Relaxed crystal structures

Pd5PbP (P4/mmm), relaxed in r2SCAN:
{"group": "P4/mmm", "cell": {"a": 3.974, "c": 7.144}, "sites": [["Pd", "1a", 0, 0, 0], ["Pd", "4i", 0, 0.5, 0.3054], ["Pb", "1c", 0.5, 0.5, 0], ["P", "1b", 0, 0, 0.5]]}
